Relaxed point defects in Zn2Sn2AsP3 (C2)

Each is one defect in a periodic cell, named by the atoms that it adds and removes. Nearby atoms may have rearranged, and its site needn't be the most stable one. Unless it was free, the lattice is the bulk crystal's, which may come from another functional.

One interstitial As atom (As7P18Sn12Zn12, charge +1), loosely relaxed in r2SCAN:
49
Lattice="-6.3905 -8.5428 0.0047 6.3905 -8.5428 -0.0047 -5.0962 0 10.2175" pbc="T T T"
As -0.023 -15.771 0.024
As 0.019 -10.095 0.007
As 0.015 -4.35 0.045
P -2.644 -13.102 0.633
Zn 4.397 -8.548 0.716
Zn -1.923 -5.714 0.704
Zn -2.062 -10.855 0.93
P -3.703 -4.232 1.188
P -3.914 -9.648 1.321
P 2.582 -7.123 1.252
Sn 0.768 -14.201 1.944
Sn 0.646 -8.524 1.998
Sn 0.692 -2.763 1.985
P -1.234 -6.953 2.596
P -1.241 -1.261 2.588
As -1.167 -12.631 2.668
Sn -3.136 -2.803 3.194
Sn -3.227 -14.227 3.29
Sn -3.172 -8.359 3.329
P -5.141 -12.746 3.989
P 1.317 -9.943 3.96
P -5.143 -6.992 4.021
Zn -6.911 -8.514 4.44
Zn -0.529 -5.686 4.464
Zn -0.484 -11.236 4.645
As -2.498 -15.811 5.198
As -2.537 -10.062 5.174
As -2.486 -4.372 5.16
Zn -4.512 -11.391 5.814
Zn 1.926 -8.598 5.801
Zn -4.493 -5.614 5.826
P 0.115 -7.166 6.207
P -6.261 -9.871 6.285
P -6.277 -4.187 6.355
Sn -1.872 -2.651 7.015
Sn -1.829 -14.154 7.077
Sn -1.872 -8.459 7.092
P -3.754 -12.659 7.665
P -3.814 -6.947 7.66
P -3.804 -1.231 7.742
Sn -5.57 -14.31 8.158
Sn -5.719 -8.46 8.302
Sn -5.73 -2.742 8.351
P -1.194 -4.409 8.775
P -1.325 -9.903 9.088
P -7.659 -7.051 9.079
Zn -3.087 -11.431 9.574
Zn -9.514 -8.431 9.568
Zn -3.269 -5.802 9.595

One interstitial As atom (As7P18Sn12Zn12, charge +3), loosely relaxed in r2SCAN:
49
Lattice="-6.3905 -8.5428 0.0047 6.3905 -8.5428 -0.0047 -5.0962 0 10.2175" pbc="T T T"
As 0.022 -10.119 0
As 0.038 -4.48 0.069
Zn -2.124 -11.433 0.407
Zn -1.984 -5.737 0.636
Zn 4.427 -8.593 0.665
P 2.624 -12.806 1.107
P 2.73 -7.016 1.13
P -3.837 -9.953 1.155
Sn 0.702 -8.305 1.783
Sn 0.726 -14.238 1.871
Sn 0.618 -2.826 1.958
P -1.338 -12.788 2.291
P -1.284 -6.947 2.542
P -1.296 -1.299 2.547
As -1.014 -10.567 2.861
Sn -3.252 -8.422 3.101
Sn -3.168 -2.883 3.112
Sn -3.258 -14.205 3.244
P 1.239 -9.914 3.822
P -5.211 -7.081 3.933
P 1.188 -4.267 3.945
Zn -6.956 -8.599 4.413
Zn -0.606 -5.723 4.436
As -2.559 -15.872 5.094
As -2.616 -10.096 5.1
As -2.586 -4.44 5.073
Zn -0.402 -11.252 5.196
Zn -4.592 -11.509 5.794
Zn 1.817 -8.56 5.836
Zn -4.482 -5.788 5.772
P -6.315 -9.952 6.252
P 0.042 -7.094 6.259
P -6.276 -4.417 6.517
Sn -1.925 -2.793 6.943
Sn -1.98 -14.275 7.088
Sn -1.86 -8.486 7.11
P -3.844 -1.314 7.645
P -3.826 -12.684 7.663
P -3.823 -7.028 7.665
Sn -5.763 -8.524 8.249
Sn -5.727 -14.213 8.26
Sn -5.693 -2.839 8.425
P -1.342 -4.284 8.869
P -1.298 -9.973 9.054
P -7.708 -7.147 9.057
Zn -3.101 -11.428 9.52
Zn -9.519 -8.583 9.513
Zn -3.103 -5.713 9.5
As -5.107 -15.832 10.194

One interstitial As atom (As7P18Sn12Zn12, charge -1), loosely relaxed in r2SCAN:
49
Lattice="-6.3905 -8.5428 0.0047 6.3905 -8.5428 -0.0047 -5.0962 0 10.2175" pbc="T T T"
As 0.055 -15.693 0.051
As -0.098 -10.287 0.082
As 0.183 -4.376 0.052
Zn -2.345 -11.344 0.481
Zn -1.748 -5.743 0.649
Zn 4.432 -8.457 0.704
P -3.456 -4.207 1.081
P -3.864 -9.798 1.227
P 2.474 -7.199 1.206
P -2.002 -13.37 1.577
Sn 1.044 -14.152 1.963
Sn 0.587 -8.63 1.957
Sn 0.656 -2.751 2.01
As -0.35 -12.125 2.523
P -1.214 -6.994 2.589
P -1.235 -1.194 2.559
Sn -3.132 -2.741 3.113
Sn -3.466 -14.254 3.244
Sn -3.091 -8.516 3.251
P -5.263 -12.712 4.047
P 1.39 -9.832 4.028
P -5.033 -7.1 3.977
Zn -6.914 -8.473 4.416
Zn -0.616 -5.694 4.489
Zn -0.353 -11.302 4.76
As -2.604 -4.372 5.028
As -2.477 -15.71 5.153
As -2.45 -10.13 5.179
Zn -4.509 -11.345 5.826
Zn -4.499 -5.707 5.814
Zn 1.95 -8.441 5.86
P -6.3 -9.85 6.243
P 0.098 -7.028 6.327
P -6.24 -4.239 6.465
Sn -1.902 -2.726 6.876
Sn -1.862 -14.14 7.117
Sn -1.849 -8.456 7.083
P -3.781 -12.606 7.689
P -3.774 -6.96 7.671
P -3.77 -1.222 7.697
Sn -5.712 -14.096 8.325
Sn -5.654 -8.54 8.329
Sn -5.654 -2.746 8.401
P -1.376 -4.183 8.822
P -1.262 -9.88 9.09
P -7.615 -7.081 9.062
Zn -3.066 -11.382 9.585
Zn -9.494 -8.444 9.551
Zn -3.022 -5.753 9.553

One interstitial As atom (As7P18Sn12Zn12, charge -3), loosely relaxed in r2SCAN:
49
Lattice="-6.3905 -8.5428 0.0047 6.3905 -8.5428 -0.0047 -5.0962 0 10.2175" pbc="T T T"
As 0.147 -4.361 0.063
As -0.096 -10.428 0.264
Zn 4.393 -8.483 0.681
Zn -2.422 -11.677 0.824
Zn -1.729 -5.766 0.776
P 2.415 -7.255 0.929
P -3.505 -4.252 1.138
P -3.826 -9.868 1.32
Sn 0.775 -13.994 1.75
Sn 0.61 -8.608 1.993
Sn 0.601 -2.705 2.043
Sn -3.458 -13.706 2.234
P -0.552 -11.991 2.242
P -1.315 -1.168 2.595
P -1.237 -7.063 2.655
Sn -3.157 -2.76 3.165
Sn -3.421 -8.267 3.346
P -5.943 -6.639 3.925
P 1.197 -4.276 3.931
As -1.679 -13.95 4.099
P 1.387 -9.84 4.056
Zn -0.576 -5.717 4.442
Zn -0.441 -11.317 4.542
Zn -7.041 -8.679 4.626
As -2.499 -10.11 5.062
As -2.59 -4.405 5.07
As -2.48 -15.845 5.438
Zn -4.676 -5.579 5.637
Zn -4.4 -11.518 5.759
Zn 1.859 -8.476 5.903
P -6.221 -10.049 6.32
P 0.039 -7.066 6.314
P 0.026 -12.679 6.457
Sn -1.929 -8.506 7.012
Sn -1.886 -2.793 6.997
Sn -1.798 -14.265 7.335
P -3.885 -6.952 7.378
P -3.742 -12.681 7.73
P -3.756 -1.242 7.736
Sn -5.715 -14.154 8.279
Sn -5.517 -8.644 8.396
Sn -5.687 -2.747 8.403
P -1.364 -4.282 8.965
P -1.306 -9.884 9.074
P -7.5 -7.182 9.23
Zn -3.161 -5.818 9.285
Zn -3.074 -11.386 9.626
Zn -9.414 -8.547 9.645
As -5.075 -15.759 10.202

One interstitial As atom (As7P18Sn12Zn12, charge +2, atomic moments summing to 0.6 μB), loosely relaxed in r2SCAN:
49
Lattice="-6.3905 -8.5428 0.0047 6.3905 -8.5428 -0.0047 -5.0962 0 10.2175" pbc="T T T"
As 0.005 -4.442 0.073
Zn -2.131 -11.42 0.362
Zn -1.988 -5.748 0.646
Zn 4.419 -8.591 0.678
P 2.62 -12.811 1.113
P 2.711 -7.015 1.144
P -3.816 -9.962 1.165
Sn 0.708 -8.328 1.813
Sn 0.769 -14.324 1.859
Sn 0.621 -2.803 1.964
P -1.3 -12.912 2.213
P -1.265 -6.955 2.552
P -1.295 -1.287 2.562
As -0.796 -10.767 2.665
Sn -3.157 -2.879 3.118
Sn -3.253 -14.2 3.248
Sn -3.14 -8.53 3.165
P 1.269 -9.943 3.842
P -5.135 -7.137 3.922
P -5.18 -12.775 3.969
Zn -6.957 -8.569 4.417
Zn -0.565 -5.728 4.45
As -2.572 -15.862 5.109
As -2.569 -4.454 5.06
Zn -0.517 -11.135 5.165
As -2.651 -10.04 5.257
Zn -4.509 -5.76 5.744
Zn -4.593 -11.449 5.827
Zn 1.807 -8.575 5.836
P -6.357 -9.941 6.253
P 0.025 -7.115 6.284
P -6.307 -4.359 6.432
Sn -1.945 -2.8 6.936
Sn -1.975 -14.242 7.078
Sn -1.944 -8.427 7.16
P -3.845 -12.681 7.676
P -3.866 -6.929 7.692
P -3.851 -1.327 7.651
Sn -5.765 -8.486 8.224
Sn -5.729 -14.226 8.267
Sn -5.729 -2.835 8.388
P -1.355 -4.295 8.861
P -7.724 -7.135 9.048
P -1.319 -9.953 9.068
Zn -3.112 -11.424 9.529
Zn -9.507 -8.606 9.517
Zn -3.135 -5.679 9.547
As -5.098 -15.879 10.169
As -5.089 -10.096 10.179

One interstitial As atom (As7P18Sn12Zn12, charge -2, atomic moments summing to 0.6 μB), loosely relaxed in r2SCAN:
49
Lattice="-6.3905 -8.5428 0.0047 6.3905 -8.5428 -0.0047 -5.0962 0 10.2175" pbc="T T T"
As 0.107 -4.363 0.056
As -0.118 -10.36 0.187
Zn -2.403 -11.598 0.718
Zn 4.405 -8.468 0.684
Zn -1.763 -5.761 0.804
P 2.432 -7.213 0.922
P -3.544 -4.247 1.157
P -3.839 -9.86 1.301
Sn 0.748 -14.014 1.776
Sn 0.599 -8.582 1.979
Sn 0.592 -2.695 2.006
P -0.658 -12.03 2.236
Sn -3.36 -13.734 2.307
P -1.308 -1.166 2.596
P -1.241 -7.06 2.667
Sn -3.144 -2.761 3.173
Sn -3.429 -8.266 3.336
P 1.233 -4.247 3.883
P 1.367 -9.857 4.019
P -5.964 -6.647 3.961
As -1.705 -14.027 4.215
Zn -0.534 -5.72 4.434
Zn -0.468 -11.314 4.53
Zn -7.001 -8.721 4.639
As -2.5 -10.091 5.058
As -2.559 -4.413 5.071
As -2.459 -15.938 5.514
Zn -4.664 -5.569 5.642
Zn -4.361 -11.53 5.751
Zn 1.824 -8.509 5.888
P -6.197 -10.088 6.338
P 0.049 -7.056 6.315
P 0.035 -12.671 6.459
Sn -1.916 -8.5 7.01
Sn -1.895 -2.788 7
Sn -1.786 -14.268 7.354
P -3.873 -6.949 7.383
P -3.731 -12.687 7.728
P -3.767 -1.24 7.732
Sn -5.703 -14.155 8.284
Sn -5.529 -8.611 8.357
Sn -5.696 -2.733 8.403
P -1.377 -4.298 8.951
P -1.31 -9.87 9.082
P -7.486 -7.184 9.249
Zn -3.189 -5.794 9.287
Zn -3.079 -11.386 9.619
Zn -9.405 -8.541 9.624
As -5.061 -15.759 10.204

One interstitial Sn atom (As6P18Sn13Zn12, charge +4), loosely relaxed in r2SCAN:
49
Lattice="-6.3905 -8.5428 0.0047 6.3905 -8.5428 -0.0047 -5.0962 0 10.2175" pbc="T T T"
As 0.001 -10.094 0.027
As 0.002 -4.385 0.023
Zn -2.049 -11.271 0.519
Zn 4.356 -8.514 0.674
Zn -1.964 -5.679 0.68
P 2.686 -12.707 1.127
P 2.556 -7.069 1.122
P -3.823 -9.921 1.208
Sn 0.78 -14.213 1.637
Sn 0.622 -8.46 1.92
Sn 0.586 -2.751 1.948
P -1.255 -6.926 2.547
P -1.331 -1.24 2.521
P -1.216 -12.726 2.56
Sn -3.419 -14.119 3.066
Sn -3.006 -8.576 3.156
Sn -3.192 -2.784 3.175
P -5.089 -7.12 3.763
P 1.274 -9.887 3.907
P -5.244 -12.694 3.958
Zn -6.901 -8.692 4.396
Zn -0.584 -5.7 4.426
Sn -0.555 -14.187 4.52
Zn -0.56 -11.207 4.5
As -2.597 -15.659 5.147
As -2.543 -4.384 5.091
As -2.596 -10.108 5.168
Zn -4.592 -11.377 5.798
Zn 1.673 -8.672 5.859
Zn -4.416 -5.655 5.892
P -6.363 -9.904 6.322
P 0.048 -7.039 6.256
P -0.007 -12.71 6.468
Sn -1.903 -8.446 7.038
Sn -1.92 -2.797 7.037
Sn -2.057 -14.099 7.318
P -3.935 -12.56 7.73
P -3.839 -6.987 7.693
P -3.769 -1.225 7.673
Sn -5.784 -14.166 8.268
Sn -5.751 -8.488 8.306
Sn -5.677 -2.616 8.473
P -1.351 -9.867 9.038
P -1.344 -4.238 9.039
P -7.694 -7.101 9.125
Zn -3.144 -5.665 9.52
Zn -3.114 -11.337 9.565
Zn -9.483 -8.544 9.574
As -5.142 -15.861 10.109

One interstitial Sn atom (As6P18Sn13Zn12, charge +2), loosely relaxed in r2SCAN:
49
Lattice="-6.3905 -8.5428 0.0047 6.3905 -8.5428 -0.0047 -5.0962 0 10.2175" pbc="T T T"
As 0.024 -10.092 0.034
Zn 4.321 -8.697 0.433
Zn -1.962 -11.399 0.665
Zn -1.908 -5.708 0.659
P -3.551 -4.059 1.101
P -3.759 -9.927 1.156
P 2.56 -7.034 1.211
Sn 0.898 -13.937 1.821
Sn 0.66 -2.758 1.868
Sn 0.625 -8.491 1.967
Sn -1.271 -15.731 2.552
P -1.275 -12.659 2.551
P -1.275 -6.948 2.553
P -1.274 -1.296 2.554
Sn -3.173 -8.493 3.14
Sn -3.209 -2.759 3.239
Sn -3.445 -13.942 3.281
P 1.21 -9.927 3.95
P -5.103 -7.028 3.894
P 1.005 -4.062 4.003
Zn -0.586 -11.4 4.438
Zn -0.64 -5.709 4.447
Zn -6.861 -8.669 4.693
As -2.613 -15.735 5.141
As -2.571 -10.092 5.073
As -2.586 -4.402 5.136
Zn -4.516 -11.353 5.828
Zn 1.823 -8.572 5.783
Zn -4.56 -5.71 5.803
P 0.048 -12.786 6.259
P 0.061 -7.065 6.254
P -6.317 -9.981 6.468
Sn -1.924 -8.445 6.955
Sn -1.895 -14.15 7.089
Sn -1.944 -2.811 7.091
P -3.824 -12.648 7.662
P -3.822 -6.954 7.662
P -3.823 -1.248 7.662
Sn -5.751 -14.152 8.235
Sn -5.7 -2.813 8.233
Sn -5.72 -8.446 8.37
P -1.324 -9.979 8.856
P -7.693 -12.786 9.063
P -7.705 -7.064 9.068
Zn -3.127 -11.351 9.493
Zn -9.467 -8.571 9.541
Zn -3.083 -5.713 9.523
As -5.029 -15.735 10.185
As -5.057 -4.403 10.189

One interstitial Sn atom (As6P18Sn13Zn12, charge +1, atomic moments summing to 0.6 μB), relaxed in r2SCAN:
49
Lattice="-6.3905 -8.5428 0.0047 6.3905 -8.5428 -0.0047 -5.0962 0 10.2175" pbc="T T T"
As 0.007 -10.135 0.043
Zn 4.32 -8.623 0.479
Zn -1.825 -5.745 0.646
Zn -1.978 -11.462 0.689
P -3.371 -4.016 1.042
P -3.777 -9.979 1.174
P 2.538 -7.011 1.228
Sn 1.026 -13.83 1.771
Sn 0.595 -2.758 1.897
Sn 0.643 -8.519 1.962
Sn -1.274 -15.499 2.55
P -1.273 -12.747 2.553
P -1.273 -6.994 2.554
P -1.273 -1.213 2.553
Sn -3.19 -8.519 3.145
Sn -3.142 -2.758 3.211
Sn -3.573 -13.83 3.337
P 1.229 -9.979 3.932
P -5.084 -7.01 3.878
P 0.824 -4.016 4.065
Zn -0.569 -11.462 4.417
Zn -0.723 -5.744 4.463
Zn -6.867 -8.618 4.627
As -2.634 -15.713 5.124
As -2.554 -10.135 5.064
As -2.645 -4.41 5.148
Zn -4.539 -11.342 5.83
Zn 1.838 -8.6 5.762
Zn -4.588 -5.738 5.818
P 0.064 -7.087 6.24
P 0.03 -12.807 6.288
P -6.334 -9.941 6.434
Sn -1.917 -8.473 6.949
Sn -1.917 -14.177 7.096
Sn -1.935 -2.815 7.074
P -3.822 -12.642 7.662
P -3.822 -6.983 7.663
P -3.822 -1.261 7.662
Sn -5.728 -14.177 8.227
Sn -5.708 -2.816 8.25
Sn -5.727 -8.472 8.376
P -1.309 -9.943 8.89
P -7.674 -12.807 9.036
P -7.708 -7.086 9.084
Zn -3.105 -11.343 9.493
Zn -3.056 -5.737 9.507
Zn -9.48 -8.599 9.563
As -5.009 -15.711 10.2
As -4.999 -4.411 10.177

P in place of one Zn atom (As6P19Sn12Zn11, charge +3), relaxed in r2SCAN:
48
Lattice="-6.3905 -8.5428 0.0047 6.3905 -8.5428 -0.0047 -5.0962 0 10.2175" pbc="T T T"
As -0.011 -4.372 0.044
Zn -1.98 -11.37 0.636
Zn 4.424 -8.455 0.688
Zn -1.99 -5.675 0.696
P 2.582 -7.069 1.15
P 2.609 -12.755 1.192
P -3.765 -9.908 1.171
Sn 0.591 -14.143 1.897
Sn 0.596 -8.474 1.877
Sn 0.74 -2.806 1.965
P -1.279 -12.612 2.545
P -1.309 -6.949 2.556
P -1.213 -1.2 2.665
Sn -3.16 -14.169 3.09
Sn -3.145 -8.558 3.194
Sn -3.246 -2.781 3.22
P 1.193 -9.908 3.886
P -5.129 -12.821 3.955
P -5.234 -7.158 3.966
Zn -0.564 -11.399 4.444
P -6.975 -8.535 4.449
Zn -0.547 -5.738 4.428
As -2.516 -15.828 5.1
As -2.569 -4.468 5.058
As -2.505 -10.088 5.165
Zn -4.484 -11.379 5.701
Zn 1.8 -8.645 5.774
Zn -4.571 -5.713 5.846
P -6.372 -9.854 6.169
P 0.079 -12.741 6.292
P 0.093 -7.071 6.282
Sn -2.006 -2.825 6.991
Sn -1.863 -14.118 7.079
Sn -1.865 -8.472 7.103
P -3.837 -12.626 7.622
P -3.78 -6.925 7.684
P -3.823 -1.247 7.676
Sn -5.727 -14.158 8.265
Sn -5.723 -8.389 8.278
Sn -5.728 -2.77 8.32
P -7.681 -12.727 9
P -1.283 -9.923 9.117
P -7.703 -7.038 9.052
Zn -3.102 -11.401 9.528
Zn -9.477 -8.527 9.55
Zn -3.1 -5.632 9.557
As -5.108 -10.104 10.14
As -5.072 -15.775 10.198

P in place of one Zn atom (As6P19Sn12Zn11, charge +1), loosely relaxed in r2SCAN:
48
Lattice="-6.3905 -8.5428 0.0047 6.3905 -8.5428 -0.0047 -5.0962 0 10.2175" pbc="T T T"
As 0.041 -15.725 0
As 0.001 -4.35 0.032
Zn -2.01 -11.398 0.652
Zn 4.433 -8.448 0.672
Zn -1.969 -5.673 0.663
P 2.726 -12.616 1.134
P -3.768 -9.893 1.169
P 2.556 -7.121 1.189
Sn 0.709 -13.968 1.796
Sn 0.599 -8.526 1.937
Sn 0.71 -2.766 1.973
P -1.269 -12.596 2.546
P -1.279 -6.943 2.54
P -1.226 -1.155 2.629
Sn -3.137 -14.18 3.102
Sn -3.213 -8.435 3.158
Sn -3.174 -2.744 3.259
P -5.204 -6.914 3.751
P -5.1 -12.787 3.949
P 1.204 -9.937 3.946
P -6.814 -8.508 4.429
Zn -0.532 -5.696 4.412
Zn -0.625 -11.37 4.466
As -2.456 -15.853 5.05
As -2.613 -10.049 5.113
As -2.555 -4.458 5.116
Zn -4.586 -5.702 5.748
Zn -4.573 -11.388 5.808
Zn 1.871 -8.63 5.788
P 0.046 -12.738 6.293
P 0.113 -7.06 6.255
P -6.495 -10.105 6.391
Sn -1.895 -8.425 7.015
Sn -1.856 -14.19 7.062
Sn -1.991 -2.957 7.179
P -3.789 -12.659 7.644
P -3.885 -6.973 7.629
P -3.813 -1.294 7.688
Sn -5.723 -14.17 8.269
Sn -5.776 -8.545 8.266
Sn -5.755 -2.754 8.306
P -1.283 -9.835 9.035
P -7.692 -7.087 9.054
P -1.345 -4.371 9.141
Zn -3.059 -11.319 9.482
Zn -9.512 -8.535 9.548
Zn -3.186 -5.774 9.565
As -5.098 -10.136 10.192

P in place of one Zn atom (As6P19Sn12Zn11, charge +2, atomic moments summing to 0.5 μB), loosely relaxed in r2SCAN:
48
Lattice="-6.3905 -8.5428 0.0047 6.3905 -8.5428 -0.0047 -5.0962 0 10.2175" pbc="T T T"
As -0.004 -4.36 0.037
Zn -1.982 -11.382 0.648
Zn 4.43 -8.46 0.684
Zn -1.98 -5.672 0.673
P 2.647 -12.706 1.153
P -3.765 -9.907 1.175
P 2.581 -7.085 1.162
Sn 0.652 -14.091 1.867
Sn 0.611 -8.491 1.901
Sn 0.714 -2.782 1.971
P -1.267 -12.616 2.546
P -1.281 -6.945 2.537
P -1.249 -1.209 2.652
Sn -3.155 -14.171 3.099
Sn -3.164 -8.491 3.172
Sn -3.23 -2.781 3.22
P -5.122 -12.804 3.95
P 1.198 -9.921 3.91
P -5.166 -7.028 3.875
Zn -0.545 -5.722 4.419
Zn -0.589 -11.387 4.451
P -6.941 -8.553 4.472
As -2.538 -15.832 5.09
As -2.546 -10.066 5.135
As -2.558 -4.453 5.082
Zn -4.505 -11.389 5.744
Zn 1.813 -8.626 5.783
Zn -4.564 -5.697 5.807
P 0.063 -12.745 6.291
P -6.406 -9.969 6.279
P 0.086 -7.062 6.275
Sn -1.868 -14.154 7.066
Sn -1.883 -8.453 7.068
Sn -1.993 -2.865 7.061
P -3.819 -12.643 7.638
P -3.822 -6.94 7.662
P -3.822 -1.263 7.675
Sn -5.729 -14.167 8.275
Sn -5.744 -8.443 8.275
Sn -5.737 -2.767 8.307
P -7.7 -12.792 9.057
P -1.278 -9.887 9.079
P -7.707 -7.062 9.051
Zn -3.082 -11.361 9.507
Zn -9.494 -8.543 9.551
Zn -3.131 -5.683 9.557
As -5.065 -15.763 10.21
As -5.099 -10.11 10.162

P in place of one Sn atom (As6P19Sn11Zn12, charge +1), relaxed in r2SCAN:
48
Lattice="-6.3905 -8.5428 0.0047 6.3905 -8.5428 -0.0047 -5.0962 0 10.2175" pbc="T T T"
As -0.074 -4.405 0.009
As 0.077 -15.66 0.195
Zn -1.91 -11.436 0.648
Zn 4.413 -8.518 0.705
Zn -2.06 -5.723 0.699
P 2.599 -7.056 1.137
P -3.741 -9.984 1.199
P 2.39 -12.914 1.268
P 0.64 -14.171 1.944
Sn 0.644 -8.457 1.934
Sn 0.643 -2.81 1.935
P -1.05 -12.791 2.49
P -1.294 -1.304 2.542
P -1.257 -6.924 2.58
Sn -3.125 -14.203 3.14
Sn -3.192 -8.437 3.126
Sn -3.226 -2.812 3.206
P -5.225 -6.919 3.71
P -5.087 -12.782 3.921
P 1.244 -9.891 3.938
Zn -0.534 -11.392 4.398
Zn -6.988 -8.501 4.387
Zn -0.514 -5.695 4.487
As -2.556 -15.778 5.116
As -2.553 -10.071 5.06
As -2.521 -4.388 5.133
Zn -4.568 -5.639 5.696
Zn -4.525 -11.37 5.759
Zn 1.862 -8.536 5.807
P -6.322 -9.882 6.243
P 0.033 -12.734 6.283
P 0.073 -7.078 6.365
Sn -1.917 -14.156 7.045
Sn -1.917 -8.494 7.049
Sn -1.903 -2.73 7.048
P -3.844 -6.939 7.575
P -3.818 -12.617 7.66
P -3.829 -1.224 7.715
Sn -5.715 -14.133 8.342
Sn -5.73 -8.46 8.256
Sn -5.74 -2.769 8.294
P -7.723 -12.762 9.036
P -7.697 -7.07 9.035
P -1.308 -9.914 9.078
Zn -3.169 -5.683 9.5
Zn -3.136 -11.415 9.588
Zn -9.46 -8.542 9.618
As -5.086 -10.059 10.209

As in place of one Zn atom (As7P18Sn12Zn11, charge +3), loosely relaxed in r2SCAN:
48
Lattice="-6.3905 -8.5428 0.0047 6.3905 -8.5428 -0.0047 -5.0962 0 10.2175" pbc="T T T"
As -0.008 -4.384 0.029
Zn -1.98 -11.374 0.643
Zn 4.41 -8.462 0.65
Zn -1.983 -5.685 0.69
P 2.617 -12.758 1.176
P -3.766 -9.909 1.165
P 2.586 -7.069 1.154
Sn 0.602 -14.131 1.878
Sn 0.611 -8.475 1.892
Sn 0.734 -2.813 1.944
P -1.275 -12.613 2.547
P -1.293 -6.95 2.552
P -1.255 -1.255 2.56
Sn -3.171 -14.152 3.086
Sn -3.13 -8.552 3.181
Sn -3.254 -2.799 3.209
P -5.138 -12.808 3.945
P 1.2 -9.913 3.898
P -5.145 -7.074 3.945
Zn -0.567 -11.396 4.445
As -6.983 -8.526 4.445
Zn -0.544 -5.736 4.425
As -2.595 -15.766 5.133
As -2.553 -4.455 5.066
As -2.513 -10.088 5.154
Zn -4.479 -11.393 5.71
Zn 1.792 -8.649 5.788
Zn -4.549 -5.688 5.858
P 0.076 -12.741 6.292
P -6.343 -9.915 6.263
P 0.087 -7.071 6.279
Sn -2.002 -2.834 7.018
Sn -1.869 -14.102 7.1
Sn -1.874 -8.47 7.087
P -3.842 -12.621 7.636
P -3.786 -6.931 7.684
P -3.822 -1.253 7.681
Sn -5.728 -14.163 8.267
Sn -5.716 -8.396 8.31
Sn -5.73 -2.771 8.315
P -7.682 -12.744 9.017
P -1.294 -9.926 9.087
P -7.706 -7.045 9.054
Zn -3.108 -11.391 9.533
Zn -9.485 -8.528 9.55
Zn -3.101 -5.647 9.556
As -5.077 -15.778 10.198
As -5.104 -10.101 10.167

Zn in place of one P atom (As6P17Sn12Zn13, charge +1), relaxed in r2SCAN:
48
Lattice="-6.3905 -8.5428 0.0047 6.3905 -8.5428 -0.0047 -5.0962 0 10.2175" pbc="T T T"
As 0.001 -10.128 0.04
As -0.02 -15.703 0.088
Zn -2.135 -11.192 0.402
Zn -1.928 -5.711 0.642
Zn 4.38 -8.476 0.692
P -3.87 -9.901 1.213
P 2.56 -7.044 1.201
P -3.655 -4.211 1.156
Sn 0.609 -8.453 1.946
Sn 0.732 -14.001 1.975
Sn 0.559 -2.78 1.961
Zn -1.301 -12.527 2.579
P -1.298 -6.948 2.559
P -1.294 -1.203 2.564
Sn -3.334 -14.004 3.153
Sn -3.206 -8.452 3.175
Sn -3.15 -2.779 3.163
P 1.273 -9.906 3.905
P -5.157 -7.046 3.924
P 1.054 -4.212 3.973
Zn -6.975 -8.477 4.442
Zn -0.678 -5.71 4.478
Zn -0.455 -11.195 4.725
As -2.582 -15.707 5.039
As -2.592 -10.126 5.08
As -2.626 -4.379 5.139
Zn -4.602 -11.403 5.778
Zn 1.856 -8.485 5.761
Zn -4.56 -5.726 5.789
P 0.041 -12.8 6.324
P -6.372 -9.895 6.287
P 0.024 -7.073 6.295
Sn -1.964 -14.178 7.038
Sn -1.952 -2.748 7.035
Sn -1.919 -8.492 7.056
P -3.845 -12.628 7.67
P -3.844 -6.983 7.676
P -3.848 -1.204 7.665
Sn -5.727 -14.177 8.301
Sn -5.773 -8.491 8.287
Sn -5.741 -2.745 8.307
P -7.722 -7.078 9.043
P -1.338 -4.253 9.018
P -1.319 -9.892 9.06
Zn -3.083 -11.407 9.563
Zn -9.561 -8.485 9.573
Zn -3.131 -5.715 9.558
As -5.074 -4.379 10.205

Zn in place of one P atom (As6P17Sn12Zn13, charge +3), relaxed in r2SCAN:
48
Lattice="-6.3905 -8.5428 0.0047 6.3905 -8.5428 -0.0047 -5.0962 0 10.2175" pbc="T T T"
Zn -1.964 -11.341 0.589
Zn 4.41 -8.509 0.646
Zn -1.973 -5.691 0.667
P 2.614 -12.765 1.145
P 2.615 -7.061 1.145
P -3.801 -9.928 1.163
Sn 0.611 -14.086 1.842
Sn 0.655 -8.46 1.913
Sn 0.645 -2.81 1.929
P -1.281 -12.588 2.519
P -1.252 -1.257 2.516
P -1.288 -6.957 2.552
Sn -3.178 -14.139 3.112
Sn -3.204 -2.763 3.14
Sn -3.104 -8.575 3.16
P -5.155 -12.797 3.922
P 1.258 -9.882 3.914
Zn -5.25 -7.03 4.124
Zn -0.53 -11.343 4.377
Zn -0.54 -5.736 4.427
Zn -7.219 -8.795 4.561
As -2.529 -4.409 5.046
As -2.515 -15.722 5.083
As -2.557 -10.13 5.156
Zn -4.527 -11.443 5.753
Zn 1.877 -8.543 5.77
Zn -4.458 -5.435 6.047
P 0.009 -12.71 6.265
P -6.285 -9.966 6.33
P 0.086 -7.076 6.277
Sn -1.87 -8.473 7.041
Sn -1.925 -2.797 7.036
Sn -1.906 -14.16 7.067
P -3.82 -6.978 7.647
P -3.808 -1.251 7.646
P -3.815 -12.646 7.668
Sn -5.73 -14.156 8.274
Sn -5.749 -8.463 8.303
Sn -5.719 -2.746 8.306
P -7.705 -12.778 9.03
P -1.299 -9.911 9.045
P -7.699 -7.068 9.051
Zn -3.102 -11.359 9.507
Zn -9.495 -8.531 9.523
Zn -3.115 -5.669 9.547
As -5.078 -15.796 10.211
As -5.066 -10.085 10.208
As -5.1 -4.4 10.202
